Relaxed point defects in Cd2ZnBeTe4 (I-4)

Each is one defect in a periodic cell, named by the atoms that it adds and removes. Nearby atoms may have rearranged, and its site needn't be the most stable one. Unless it was free, the lattice is the bulk crystal's, which may come from another functional.

One interstitial H atom (Be4Cd8HTe16Zn4), relaxed in PBEsol with the lattice free:
33
Lattice="6.2121 6.2117 -0.0074 6.1297 -6.1293 -0.0721 -18.4353 -0.1862 -12.099" pbc="T T T"
Cd -12.196 5.859 -12.091
Te -10.231 1.031 -10.824
Te -10.524 -4.843 -10.674
Te -14.075 -1.625 -10.567
Te -7.734 -1.726 -10.522
Cd -5.834 -3.477 -9.181
Be -3.057 -0.057 -9.178
Cd -6.047 2.98 -9.18
Be -9.907 0.684 -8.452
H -4.645 -4.548 -7.853
Te -1.58 1.229 -7.752
Te -4.499 -1.375 -7.75
Te -7.685 1.27 -7.662
Te -4.501 4.763 -7.642
Cd -3.011 -3.1 -6.124
Zn -6.095 -0.112 -6.095
Zn -0.01 -0.111 -6.114
Cd -2.96 3.006 -6.115
Te 1.383 1.58 -4.612
Te -1.305 -1.656 -4.455
Te -4.776 1.555 -4.53
Te -1.202 4.474 -4.518
Cd 3.13 -0.037 -3.156
Be 0.046 -3.156 -3.105
Be 0.125 2.995 -3.088
Cd -3.059 -0.034 -2.992
Te 4.801 -4.433 -1.681
Te 1.523 -1.818 -1.687
Te 7.702 -1.815 -1.687
Te 4.778 1.717 -1.698
Zn 3.167 -3.1 -0.111
Cd 6.16 -0.096 -0.113
Zn 3.28 3.073 -0.006
